Relaxed surfaces of Zn12CdMg11O24 (Pm)

Miller indices refer to the conventional cell with roughly a = 7.6 Å, b = 9.8 Å, c = 7.6 Å, beta = 94.9°. A slab's termination, or an adsorbate's site, needn't be the most stable one. Unless it was free, the lattice is the bulk crystal's, which may come from another functional.

A (10-1) slab (2 Cd, 22 Mg, 48 O and 24 Zn atoms), relaxed in r2SCAN+rVV10 with the first 48 atoms held:
96
Lattice="9.7993 0 0 0 10.3368 0 0 0 23.7875" pbc="T T F"
O 1.773 4.487 9.924
O 8.026 4.487 9.924
Mg 1.658 2.536 10.029
Mg 8.141 2.536 10.029
Mg 4.9 2.6 10.024
O 4.9 4.567 10.011
Mg 4.9 7.733 10.042
Mg 1.656 7.815 10.04
Mg 8.144 7.815 10.04
O 4.9 9.704 9.979
O 1.657 9.785 10.034
O 8.142 9.785 10.034
O 0 7.341 10.949
Zn 0 0.006 10.971
Zn 3.313 0.007 10.958
Zn 6.486 0.007 10.958
O 0 2.022 10.96
O 3.29 1.985 10.955
O 6.51 1.985 10.955
Cd 0 5.155 10.961
Zn 3.284 5.176 10.958
Zn 6.516 5.176 10.958
O 3.263 7.163 10.952
O 6.536 7.163 10.952
Zn 3.267 2.586 12.826
Zn 6.532 2.586 12.826
O 3.261 4.577 12.839
O 6.538 4.577 12.839
Zn 3.278 7.742 12.838
Zn 6.521 7.742 12.838
O 3.287 9.727 12.817
O 6.513 9.727 12.817
Zn 0 2.535 12.876
Zn 0 7.805 12.861
O 0 9.797 12.872
O 0 4.507 13.017
Mg 1.678 0.006 13.734
Mg 8.121 0.006 13.734
Mg 4.9 5.153 13.743
Zn 4.9 0.01 13.759
O 1.658 1.975 13.811
O 4.9 2.001 13.786
O 8.142 1.975 13.811
Mg 1.65 5.17 13.783
Mg 8.149 5.17 13.783
O 1.631 7.138 13.769
O 4.9 7.123 13.792
O 8.168 7.138 13.769
O 3.281 4.561 7.188
O 6.518 4.561 7.188
O 0 4.586 7.322
O 0 9.701 7.327
O 3.263 9.722 7.277
O 6.536 9.722 7.277
Zn 3.276 2.746 7.475
Zn 6.523 2.746 7.475
Zn 0 2.762 7.511
Zn 0 7.88 7.522
Zn 3.273 7.902 7.483
Zn 6.526 7.902 7.483
Zn 4.9 5.134 8.033
Mg 1.677 5.163 8.043
Mg 8.122 5.163 8.043
O 1.639 1.956 8.12
O 4.9 1.953 8.141
O 8.16 1.956 8.12
O 4.9 7.122 8.141
Mg 1.638 10.33 8.071
Mg 4.9 10.324 8.055
Mg 8.161 10.33 8.071
O 1.648 7.125 8.168
O 8.152 7.125 8.168
O 4.9 4.535 15.636
O 1.754 9.668 15.589
O 8.045 9.668 15.589
Mg 1.629 2.605 15.74
Mg 4.9 2.584 15.725
Mg 8.17 2.605 15.74
O 1.637 4.576 15.681
O 8.162 4.576 15.681
Mg 1.672 7.728 15.697
Mg 4.9 7.738 15.721
Mg 8.127 7.728 15.697
O 4.9 9.695 15.65
Zn 3.298 0.196 16.273
Zn 6.502 0.196 16.273
Zn 3.286 5.31 16.331
Zn 6.513 5.31 16.331
Zn 0 5.368 16.311
O 3.268 2.006 16.528
O 6.531 2.006 16.528
O 3.28 7.127 16.528
O 6.52 7.127 16.528
O 0 7.213 16.49
Cd 0 0.034 16.618
O 0 2.094 16.585

A (11-1) slab (3 Cd, 33 Mg, 72 O and 36 Zn atoms), relaxed in r2SCAN+rVV10 with the first 64 atoms held:
144
Lattice="10.3368 0 0 -5.1684 11.2999 0 0 0 29.0721" pbc="T T F"
Zn -0.01 1.921 12.084
O 3.214 1.905 12.112
Mg 5.184 1.93 12.07
O 8.336 1.908 12.107
O 0.61 3.789 12.07
Zn 2.595 3.786 12.093
O 5.76 3.801 12.102
Zn 7.751 3.802 12.088
O -2.022 7.564 12.096
Zn -0.006 7.559 12.105
O 2.996 7.57 12.087
Cd 5.182 7.564 12.098
Mg -2.536 9.466 12.114
O 0.552 9.462 12.118
Mg 2.522 9.458 12.123
O 5.85 9.618 12.08
O 0.602 0.986 13.713
Mg 2.569 0.979 13.725
O 5.801 1.002 13.685
Mg 7.772 0.971 13.74
O -1.975 4.707 13.744
Mg -0.006 4.728 13.666
Mg 5.167 4.728 13.722
O 3.199 4.751 13.72
Zn 2.532 6.618 13.745
O -1.985 10.42 13.73
Zn -0.007 10.438 13.744
O 3.174 10.398 13.714
Zn 5.161 10.413 13.73
Zn -2.535 6.61 13.758
O 0.54 6.612 13.754
O 5.83 6.54 13.88
O 0.681 3.741 15.194
Zn -0.008 1.916 15.339
O 3.183 1.912 15.333
Zn 5.162 1.89 15.325
O 8.343 1.936 15.344
Mg 2.632 3.788 15.343
O 5.72 3.787 15.347
Mg -0.006 7.638 15.337
O 3.199 7.58 15.345
Zn -2.586 9.468 15.341
O 0.61 9.49 15.343
O 5.76 9.456 15.35
Mg 7.69 3.785 15.353
O -1.975 7.582 15.394
Mg 5.167 7.59 15.366
Zn 2.595 9.472 15.358
O 5.779 0.987 16.95
Mg 5.184 10.428 16.949
O 0.592 0.999 16.982
Zn 2.582 1 16.967
Zn 7.763 0.984 16.972
O -2.173 4.768 16.966
Cd 0.013 4.762 16.977
O 3.146 4.762 16.976
Zn 5.163 4.757 16.985
Mg -2.647 6.656 17.002
Mg 2.632 6.664 16.994
O 5.72 6.66 16.998
O 0.681 6.816 16.96
O -2.001 10.406 16.986
Zn -0.01 10.419 16.963
O 3.214 10.403 16.992
O 0.63 6.598 7.244
O 5.785 6.607 7.177
O -1.918 4.729 7.283
O 3.18 4.717 7.263
Mg -0.054 4.85 7.309
Zn 5.021 4.932 7.442
Zn -2.724 6.385 7.444
Zn 2.453 6.43 7.468
Mg -0.011 7.643 8.727
Mg 5.182 7.625 8.713
Mg 2.601 3.68 8.799
O 5.782 3.74 8.793
Mg 7.751 3.691 8.764
O 0.637 3.782 8.786
O -1.975 7.572 8.823
O 3.203 1.866 8.878
O 8.375 1.877 8.877
O 3.216 7.543 8.874
O 0.641 9.428 8.92
O 5.762 9.432 8.926
Zn 5.036 2.003 9.08
Zn -0.14 2.074 9.129
Zn -2.742 9.31 9.112
Zn 2.467 9.298 9.124
O 5.842 6.543 10.279
Zn 7.76 0.968 10.432
O -1.988 4.679 10.43
O 3.173 4.709 10.437
O 0.536 6.627 10.424
Mg 0.006 10.391 10.433
Mg 5.163 10.439 10.431
O 0.63 0.985 10.482
Zn 2.603 0.969 10.453
O 5.786 0.955 10.487
Zn -0.012 4.74 10.452
Zn 5.163 4.73 10.461
Mg -2.528 6.561 10.467
Mg 2.519 6.558 10.487
O -1.948 10.383 10.484
O 3.202 10.379 10.527
Mg 0.009 1.947 18.598
O 3.188 1.896 18.643
O 8.36 1.937 18.619
Mg 5.165 1.955 18.564
Zn 2.641 3.778 18.635
Zn 7.684 3.781 18.611
O -1.974 7.604 18.572
Zn 0.002 7.612 18.642
O 3.2 7.612 18.599
Mg -2.577 9.471 18.645
O 0.624 9.482 18.573
Mg 2.58 9.475 18.634
O 5.803 9.486 18.558
O 5.697 3.845 18.676
Zn 5.167 7.612 18.664
O 0.667 3.765 18.794
Zn -0.165 10.552 19.944
Zn -2.731 6.528 19.951
Zn 2.457 6.51 19.957
Zn 5.033 10.514 19.975
O 5.818 0.956 20.148
O 0.6 0.97 20.239
O -1.961 4.802 20.223
O 0.623 6.67 20.183
O 5.783 6.7 20.213
O -1.984 10.418 20.189
O 3.207 10.415 20.169
Mg 2.574 0.928 20.342
Mg 7.768 0.925 20.288
O 3.195 4.782 20.339
Mg -0.003 4.865 20.307
Mg 5.178 4.88 20.355
Zn -0.158 2.123 21.603
O 8.322 1.987 21.8
Mg 2.381 3.725 21.769
Mg 7.769 3.791 21.775
O 3.06 1.982 21.88
Cd 5.143 2.098 21.893
O 0.498 3.856 21.886
O 5.913 4.033 21.932

A (13-1) slab (4 Cd, 44 Mg, 96 O and 48 Zn atoms), relaxed in r2SCAN+rVV10 with the first 96 atoms held:
192
Lattice="10.3368 0 0 -5.1685 19.5188 0 0 0 23.9464" pbc="T T F"
Zn -0.007 11.369 10.033
Mg 5.163 14.656 10.015
Mg -0.002 1.632 10.093
O 3.193 1.611 10.114
O 8.368 1.634 10.07
Mg 5.163 1.688 10.092
Zn -0.008 4.895 10.087
O 3.183 4.901 10.091
Zn 5.162 4.91 10.113
O 8.343 4.89 10.067
O -2.001 8.127 10.08
O 3.214 8.122 10.083
Zn -0.01 8.15 10.066
Mg 5.184 8.164 10.058
O -1.985 11.384 10.051
O 3.174 11.399 10.072
Zn 5.161 11.384 10.058
O -1.969 14.649 10.073
Mg -0.002 14.627 10.064
O 3.193 14.599 10.072
O -2.173 17.907 10.068
Cd 0.013 17.896 10.074
O 3.146 17.897 10.074
Zn 5.163 17.888 10.079
O 5.85 13.037 10.845
O 0.552 0.011 11.041
Mg 2.522 0.005 11.044
Mg 7.801 0.016 11.04
O 0.591 3.257 11.012
Zn 2.582 3.271 11.011
O 5.778 3.289 11.023
Zn 7.763 3.266 11.027
O 0.602 6.525 11.01
Mg 2.569 6.514 11.016
Mg 7.772 6.499 11.025
O 5.801 6.553 10.994
Zn -2.586 9.777 11.01
O 0.61 9.775 10.988
Zn 2.595 9.76 11.006
O 5.76 9.768 11.022
Mg -2.536 13.004 10.997
O 0.551 13 11.001
Mg 2.522 12.995 11.005
Zn 2.633 16.24 11.035
O 5.708 16.244 11.033
Zn -2.637 16.253 11.028
O 5.85 0.165 11.087
O 0.662 16.118 11.106
Mg -0.006 9.79 12.84
Zn -0.007 0.043 12.938
O 3.174 0.024 12.892
Zn 5.161 0.028 12.912
O 8.352 0.035 12.916
Mg 0.015 3.298 12.883
O 3.167 3.261 12.905
Zn 5.158 3.284 12.891
O 8.382 3.256 12.908
Zn -0.008 6.518 12.883
O 3.183 6.517 12.876
Zn 5.162 6.503 12.857
O 8.343 6.533 12.897
O -1.975 9.733 12.897
O 3.199 9.782 12.898
Mg 5.167 9.761 12.889
O -2.022 13.031 12.899
Zn -0.006 13.022 12.904
O 2.996 13.04 12.893
Cd 5.181 13.03 12.899
O -1.969 16.287 12.895
Mg -0.002 16.284 12.918
O 3.193 16.263 12.939
Mg 5.163 16.341 12.917
O 0.681 8.171 13.67
Mg 2.604 1.633 13.85
Mg 7.737 1.647 13.841
O 0.633 1.687 13.819
O 5.77 1.659 13.835
O 0.591 4.902 13.847
Zn 2.582 4.91 13.835
O 5.778 4.908 13.813
Zn 7.763 4.894 13.831
Mg 2.632 8.138 13.822
O 5.72 8.134 13.826
Mg 7.69 8.129 13.83
O -4.558 17.941 13.848
O 0.591 17.909 13.837
Zn 2.582 17.924 13.836
O 5.83 11.252 13.931
Zn -2.535 11.374 13.86
O 0.54 11.378 13.858
Zn 2.532 11.387 13.853
Mg -2.536 14.669 13.865
O 0.551 14.664 13.866
Mg 2.522 14.658 13.869
O 5.85 14.817 13.912
Zn -2.574 17.919 13.852
O 8.203 3.256 7.227
Mg 5.082 0.034 7.32
O 8.37 0.003 7.311
Cd -0.062 3.251 7.285
O 3.126 3.253 7.343
O 3.243 6.502 7.307
O 8.332 6.487 7.327
O -1.999 9.772 7.299
O 3.198 9.754 7.291
O -1.875 12.994 7.322
O 3.097 12.995 7.304
O -2.013 16.259 7.296
O 3.209 16.259 7.275
O -1.957 19.48 7.307
Mg 5.109 6.528 7.39
Mg -0.014 13.035 7.371
Mg 5.064 19.488 7.412
Mg -0.138 6.583 7.451
Zn 5.021 9.763 7.536
Zn 4.931 13.014 7.525
Zn 5.032 16.225 7.512
Zn -0.184 16.266 7.506
Zn 4.968 3.264 7.603
Zn -0.186 9.783 7.601
O 0.666 17.906 7.944
Zn 7.759 1.622 8.126
Zn 2.636 8.116 8.12
Zn 7.775 8.136 8.116
Mg -2.581 11.413 8.119
O 5.787 11.408 8.136
Zn -2.533 14.593 8.094
O 5.797 14.603 8.137
Zn 2.597 14.668 8.127
Mg -2.617 17.878 8.129
Mg 2.613 17.882 8.107
O 0.66 1.494 8.243
Zn 2.64 1.571 8.161
O 5.741 1.619 8.193
Mg 2.609 4.919 8.175
O 5.758 4.901 8.187
Mg 7.727 4.864 8.159
O 0.659 5.033 8.216
O 5.785 8.142 8.175
O 0.635 8.17 8.178
Mg 2.589 11.342 8.156
O 0.642 11.407 8.151
O 0.612 14.662 8.179
O -4.581 17.867 8.157
O 3.2 1.647 15.74
O 8.37 1.65 15.715
O 3.213 4.818 15.73
Mg 5.171 4.859 15.73
O 8.386 4.896 15.748
O 3.165 8.139 15.72
O -2.144 8.183 15.75
O 3.225 11.455 15.715
O 3.201 14.659 15.731
O 3.202 17.914 15.739
Zn 0.027 1.629 15.76
Zn 5.204 1.674 15.805
Mg 0.02 4.881 15.774
Zn 5.165 8.133 15.773
O -1.968 11.324 15.81
Mg 0.021 11.408 15.822
Mg 5.166 11.446 15.781
O -1.977 14.703 15.77
Zn 0.028 14.727 15.84
Zn 5.196 14.682 15.82
O -1.953 17.865 15.762
Mg 0.022 17.912 15.771
Zn 5.186 17.924 15.784
Cd 0.076 8.199 15.864
Zn 2.442 0 16.322
Zn 7.582 0.029 16.32
Zn 7.523 6.49 16.321
Zn -2.679 13.027 16.328
Zn 2.372 13.045 16.33
Zn 2.493 6.477 16.36
Mg 2.451 3.235 16.52
Mg 7.71 3.26 16.522
Mg 7.469 9.772 16.535
Mg -2.755 16.289 16.527
Mg 2.568 16.285 16.54
O 0.619 0.019 16.628
O 5.761 0.025 16.604
O 0.581 3.249 16.596
O 5.84 3.289 16.587
O 5.701 6.491 16.598
Mg 2.694 9.807 16.574
O 5.827 13.045 16.592
O 0.558 13.066 16.623
O 0.694 16.33 16.61
O 5.585 9.79 16.668
O 5.707 16.316 16.694
O 0.697 6.37 16.762
O 0.83 9.953 16.756

A (12-1) slab (3 Cd, 33 Mg, 72 O and 36 Zn atoms), relaxed in r2SCAN+rVV10 with the first 56 atoms held:
144
Lattice="10.3368 0 0 0 14.9223 0 0 0 25.5662" pbc="T T F"
O 3.199 10.319 10.944
Mg 5.167 10.296 10.938
Mg 10.331 10.315 10.885
O 0.552 0.373 10.97
Mg 2.522 0.367 10.974
Mg 7.801 0.377 10.968
O 5.85 0.532 10.986
O 8.361 10.269 10.952
O 3.183 7.108 11.54
Zn 5.162 7.091 11.525
Zn 10.329 7.11 11.547
O 8.343 7.128 11.558
O 0.54 12.067 11.585
Zn 2.532 12.075 11.577
Zn 7.802 12.063 11.587
O 5.83 11.957 11.68
O 0.681 8.882 12.006
Mg 0.015 3.948 12.157
O 3.167 3.916 12.185
Zn 5.158 3.936 12.167
O 8.382 3.911 12.189
Mg 2.632 8.878 12.162
O 5.72 8.875 12.166
Mg 7.69 8.871 12.171
O 3.174 0.735 12.785
Zn 5.161 0.744 12.804
O 8.352 0.75 12.807
Zn 10.33 0.763 12.826
O 0.591 5.706 12.799
Zn 2.582 5.712 12.786
O 5.778 5.706 12.765
Zn 7.763 5.695 12.785
O 0.633 2.543 13.38
Mg 2.604 2.496 13.421
O 5.77 2.519 13.401
Mg 7.737 2.509 13.41
O 3.199 12.461 13.404
Mg 5.167 12.463 13.427
Mg 10.331 12.518 13.416
O 8.361 12.446 13.452
Cd 0.013 9.263 14.025
O 3.146 9.265 14.024
Zn 5.163 9.257 14.031
O 8.164 9.273 14.017
Zn 2.595 14.244 14.035
O 5.76 14.232 14.023
Zn 7.751 14.246 14.018
O 0.61 14.266 14.027
O 3.193 6.026 14.647
Mg 5.163 6.071 14.58
O 8.368 6.075 14.639
Mg 10.335 6.052 14.633
Mg 7.69 11.046 14.669
Mg 2.632 11.056 14.663
O 5.72 11.051 14.665
O 0.681 11.211 14.681
O 3.194 14.574 7.298
O 8.399 14.617 7.275
Mg 5.073 14.682 7.306
Mg 10.269 14.709 7.385
O 0.653 1.432 7.934
O 5.773 1.394 7.932
O 3.16 11.38 7.91
O 8.4 11.364 7.879
Zn 2.492 1.194 8.082
Zn 7.621 1.192 8.07
Zn 4.994 11.435 8.111
Zn 10.224 11.433 8.137
O 5.833 13.134 8.193
Mg 7.792 13.117 8.344
Mg 2.54 13.118 8.411
O 0.572 13.189 8.434
O 8.276 8.171 8.544
O 3.299 8.173 8.565
Mg 5.162 8.22 8.602
Zn 10.113 8.24 8.753
O 0.629 9.929 9.047
Zn 2.638 9.892 9.008
Zn 7.774 9.974 9.022
O 3.178 4.989 9.138
O 8.383 4.969 9.138
O 5.784 9.98 9.077
Zn 5.001 5.043 9.42
Zn 10.216 5.011 9.36
Mg 2.593 6.762 9.632
Mg 0.004 1.829 9.692
O 8.384 1.798 9.745
Mg 5.167 1.859 9.697
Mg 7.768 6.701 9.679
O 0.618 6.761 9.65
O 5.815 6.757 9.668
O 3.202 1.783 9.785
O 0.621 3.564 10.344
Zn 2.594 3.592 10.295
O 5.798 3.589 10.339
Zn 7.773 3.588 10.31
O 3.006 13.517 10.308
Cd 5.197 13.516 10.314
O 8.292 13.502 10.291
Zn 10.303 13.519 10.359
O 3.19 2.862 15.246
O 8.375 2.876 15.218
Zn 7.672 7.808 15.237
Zn 0.008 2.824 15.259
Zn 5.168 2.849 15.271
Zn 2.627 7.796 15.255
O 5.694 7.821 15.306
O 0.66 7.712 15.4
O 5.815 4.63 15.729
O 0.597 4.617 15.831
Mg 2.569 4.599 15.911
Mg 7.761 4.617 15.863
Zn 0.015 14.625 15.937
O 3.216 14.574 15.923
Mg 5.196 14.618 15.928
O 8.361 14.609 15.896
Zn 2.439 1.387 16.178
Zn 7.607 1.426 16.171
O 0.609 1.459 16.459
O 5.775 1.466 16.45
O 3.188 11.436 16.532
O 8.366 11.401 16.496
Zn 0.027 11.446 16.582
Zn 5.196 11.464 16.603
Mg 7.721 13.149 16.978
Mg 2.43 13.152 16.964
O 5.846 13.2 17.037
O 8.373 8.196 17.102
O 0.555 13.214 17.118
O 3.19 8.133 17.199
Mg 5.17 8.21 17.231
Mg 10.332 8.232 17.197
Zn 2.462 9.887 17.382
Zn 7.569 9.901 17.377
Zn 10.196 5.204 17.514
O 3.064 4.979 17.727
O 8.33 5.011 17.656
O 0.632 9.976 17.652
O 5.753 9.981 17.679
Cd 5.16 5.049 17.768
Mg 2.384 6.662 18.209
Mg 7.766 6.723 18.229
O 0.5 6.758 18.359
O 5.906 6.886 18.441

A (11-1) slab (3 Cd, 33 Mg, 72 O and 36 Zn atoms), relaxed in r2SCAN+rVV10 with the first 64 atoms held:
144
Lattice="10.3368 0 0 -5.1684 11.2999 0 0 0 29.0972" pbc="T T F"
Zn -0.007 1.94 12.148
O 3.174 1.9 12.118
Zn 5.161 1.915 12.133
O 8.352 1.922 12.134
O 0.633 3.804 12.089
Mg 2.604 3.773 12.143
O 5.77 3.788 12.117
Mg 7.737 3.781 12.128
Mg -0.002 7.53 12.126
O 3.193 7.509 12.147
Mg 5.163 7.53 12.07
O -1.969 7.553 12.124
Zn -2.637 9.42 12.148
Zn 2.633 9.412 12.161
O 5.708 9.414 12.158
O 0.662 9.342 12.284
O 5.85 6.543 13.598
O 0.61 0.992 13.747
Zn 7.751 0.97 13.745
O -1.985 4.714 13.737
Zn -0.007 4.692 13.728
O 3.174 4.738 13.747
Zn 5.161 4.718 13.743
Mg -2.536 6.59 13.746
O -1.969 10.382 13.748
Mg 5.163 10.44 13.741
Zn 2.595 0.974 13.761
O 5.76 0.958 13.753
O 0.552 6.589 13.751
Mg 2.522 6.587 13.757
Mg -0.002 10.392 13.77
O 3.193 10.384 13.798
Zn -0.01 1.921 15.367
O 3.214 1.905 15.395
Mg 5.184 1.93 15.353
O 8.336 1.908 15.39
O 0.61 3.789 15.353
Zn 2.595 3.786 15.376
O 5.76 3.801 15.386
Zn 7.751 3.802 15.371
O -2.022 7.564 15.38
Zn -0.006 7.559 15.389
O 2.996 7.57 15.37
Cd 5.182 7.564 15.381
Mg -2.536 9.466 15.398
O 0.552 9.462 15.401
Mg 2.522 9.458 15.406
O 5.85 9.618 15.364
Mg -0.006 4.728 16.949
O 0.602 0.986 16.997
Mg 2.569 0.979 17.008
O 5.801 1.002 16.969
Mg 7.772 0.971 17.023
O -1.975 4.707 17.027
Mg 5.167 4.728 17.006
O 3.199 4.751 17.003
Zn -2.535 6.61 17.041
O 0.54 6.612 17.037
Zn 2.532 6.618 17.028
O -1.985 10.42 17.013
Zn -0.007 10.438 17.028
O 3.174 10.398 16.998
Zn 5.161 10.413 17.013
O 5.83 6.54 17.164
O 0.644 0.936 7.297
O 5.757 0.898 7.322
O -1.983 10.343 7.298
Mg -0.105 10.449 7.272
O 3.229 10.386 7.27
Mg 5.099 10.504 7.342
Zn 2.471 0.746 7.539
Zn 7.596 0.745 7.521
O 0.661 9.278 8.611
Mg -0.006 1.988 8.766
Mg 5.167 2.009 8.784
Mg -2.626 9.314 8.813
Mg 2.619 9.305 8.756
O 5.738 9.395 8.815
O 3.201 1.9 8.928
O 8.366 1.931 8.868
O 0.62 3.79 8.913
O 5.767 3.837 8.857
O -1.976 7.509 8.901
O 3.206 7.485 8.884
Zn 2.444 3.657 9.128
Zn 7.59 3.674 9.128
Zn -0.132 7.612 9.074
Zn 5.036 7.63 9.098
Mg 0.008 4.732 10.449
Zn 5.169 4.714 10.445
Mg 2.509 0.926 10.548
Mg 7.814 0.943 10.526
O 0.525 0.973 10.472
O 5.849 1.131 10.462
O -1.952 4.71 10.528
O 3.195 4.72 10.532
Zn -2.568 6.595 10.469
O 0.609 6.601 10.516
Zn 2.591 6.609 10.462
O 5.799 6.59 10.486
O -2.163 10.341 10.468
O 3.125 10.327 10.458
Cd 0.037 10.374 10.468
Zn 5.144 10.379 10.506
O 0.666 3.749 18.496
Zn -0.01 1.92 18.639
O 3.205 1.933 18.587
Zn 5.172 1.907 18.64
O 8.35 1.939 18.614
Mg 2.605 3.799 18.634
O 5.751 3.797 18.627
Mg -0.013 7.62 18.629
O 3.199 7.572 18.648
Zn -2.588 9.435 18.619
Zn 2.583 9.434 18.622
Mg 7.723 3.805 18.687
O -1.993 7.568 18.701
Mg 5.184 7.617 18.651
O 0.599 9.491 18.654
O 5.755 9.497 18.667
Zn 7.595 0.847 19.98
Zn 2.444 0.876 19.968
Zn 4.999 4.889 20.014
O 5.765 1.027 20.231
O 0.614 1.055 20.233
O 3.143 4.779 20.191
O -2.095 4.729 20.269
Cd -0.019 4.703 20.295
O 5.75 6.639 20.303
O 0.66 6.758 20.287
O -1.994 10.439 20.289
O 3.208 10.435 20.29
Zn -0.003 10.509 20.318
Mg 5.18 10.525 20.311
Mg -2.606 6.568 20.384
Mg 2.613 6.622 20.351
Zn -0.146 7.872 21.635
Zn 5.034 7.84 21.666
Mg -2.661 9.385 21.785
Mg 2.471 9.4 21.767
O 5.803 9.523 21.847
O -1.971 7.641 21.857
O 3.199 7.672 21.855
O 0.599 9.566 21.905

A (11-1) slab (3 Cd, 33 Mg, 72 O and 36 Zn atoms), relaxed in r2SCAN+rVV10 with the first 48 atoms held:
144
Lattice="10.3368 0 0 -5.1684 11.2999 0 0 0 27.4758" pbc="T T F"
Zn -0.007 1.94 12.148
O 3.174 1.9 12.118
Zn 5.161 1.915 12.133
O 8.352 1.922 12.134
O 0.633 3.804 12.089
Mg 2.604 3.773 12.143
O 5.77 3.788 12.117
Mg 7.737 3.781 12.128
Mg -0.002 7.53 12.126
O 3.193 7.509 12.147
Mg 5.163 7.53 12.07
O -1.969 7.553 12.124
Zn -2.637 9.42 12.148
Zn 2.633 9.412 12.161
O 5.708 9.414 12.158
O 0.662 9.342 12.284
O 5.85 6.543 13.598
O 0.61 0.992 13.747
Zn 7.751 0.97 13.745
O -1.985 4.714 13.737
Zn -0.007 4.692 13.728
O 3.174 4.738 13.747
Zn 5.161 4.718 13.743
Mg -2.536 6.59 13.746
O -1.969 10.382 13.748
Mg 5.163 10.44 13.741
Zn 2.595 0.974 13.761
O 5.76 0.958 13.753
O 0.552 6.589 13.751
Mg 2.522 6.587 13.757
Mg -0.002 10.392 13.77
O 3.193 10.384 13.798
Zn -0.01 1.921 15.367
O 3.214 1.905 15.395
Mg 5.184 1.93 15.353
O 8.336 1.908 15.39
O 0.61 3.789 15.353
Zn 2.595 3.786 15.376
O 5.76 3.801 15.386
Zn 7.751 3.802 15.371
O -2.022 7.564 15.38
Zn -0.006 7.559 15.389
O 2.996 7.57 15.37
Cd 5.182 7.564 15.381
Mg -2.536 9.466 15.398
O 0.552 9.462 15.401
Mg 2.522 9.458 15.406
O 5.85 9.618 15.364
O 0.599 6.574 7.212
O 5.799 6.655 7.215
O 0.651 0.921 7.3
O 5.764 0.897 7.32
O -1.977 4.7 7.273
O 3.218 4.705 7.275
O -1.98 10.308 7.307
Mg -0.092 10.438 7.297
O 3.228 10.353 7.273
Mg 5.105 10.48 7.347
Mg 2.476 6.438 7.388
Mg -2.663 6.455 7.388
Zn 2.487 0.735 7.536
Zn 7.61 0.737 7.517
Zn -0.134 4.869 7.487
Zn 5.05 4.958 7.514
O 0.671 9.327 8.677
Mg -0.003 1.919 8.806
Mg 5.163 1.954 8.817
Zn 2.592 3.748 8.823
Zn 7.754 3.757 8.844
Zn -0.005 7.504 8.817
O 3.182 7.497 8.847
Zn 5.161 7.54 8.827
Mg 2.628 9.368 8.833
O 3.193 1.875 8.934
O 8.372 1.886 8.882
O 0.611 3.774 8.886
O 5.778 3.808 8.874
O -1.992 7.519 8.861
Mg -2.639 9.363 8.872
O 5.724 9.424 8.861
O 0.535 0.979 10.493
Mg 2.512 0.953 10.549
Mg 7.8 0.966 10.532
O 5.842 1.129 10.48
O -1.961 4.704 10.513
Mg 0.012 4.734 10.493
O 3.168 4.707 10.505
Zn 5.152 4.732 10.51
Zn -2.576 6.576 10.509
O 0.593 6.611 10.496
Zn 2.581 6.594 10.505
O 5.775 6.604 10.461
O -2.168 10.361 10.495
Cd 0.026 10.365 10.488
O 3.134 10.351 10.494
Zn 5.151 10.375 10.518
O 0.592 1.01 17.01
Mg 2.565 0.985 16.987
O 5.787 1.013 16.989
Mg 7.762 0.98 17.008
O -1.985 4.683 17.039
Mg -0.011 4.721 16.97
O 3.191 4.733 17.007
Mg 5.171 4.724 16.998
Zn -2.524 6.586 17.032
O 0.527 6.619 17.048
Zn 2.516 6.596 17.011
O -1.985 10.422 17.013
Zn -0.007 10.446 17.004
O 3.169 10.405 16.993
Zn 5.15 10.44 16.994
O 5.836 6.544 17.167
O 0.644 3.759 18.544
O 3.199 1.917 18.607
O 5.756 3.799 18.639
O 3.198 7.587 18.589
Mg 5.161 7.622 18.648
Zn -2.59 9.425 18.609
O 0.599 9.487 18.619
Zn 2.584 9.451 18.643
O 5.768 9.476 18.617
Zn -0.027 1.937 18.679
Zn 5.176 1.929 18.67
O 8.328 1.903 18.651
Mg 2.597 3.785 18.665
Mg 7.733 3.774 18.723
O -1.975 7.564 18.688
Mg 0.006 7.619 18.695
Zn 7.619 0.708 20.009
Zn 2.451 0.805 19.978
Zn 5.03 4.958 20.007
Zn -0.192 10.591 19.995
Mg 5.123 10.53 20.109
O 0.616 0.999 20.245
O 5.78 0.966 20.242
O 3.165 4.813 20.196
Mg -2.753 6.552 20.163
Mg 2.592 6.625 20.167
O 3.253 10.337 20.237
O -2.036 10.36 20.248
O -2.104 4.788 20.278
Cd -0.009 4.873 20.303
O 5.692 6.706 20.275
O 0.725 6.84 20.311
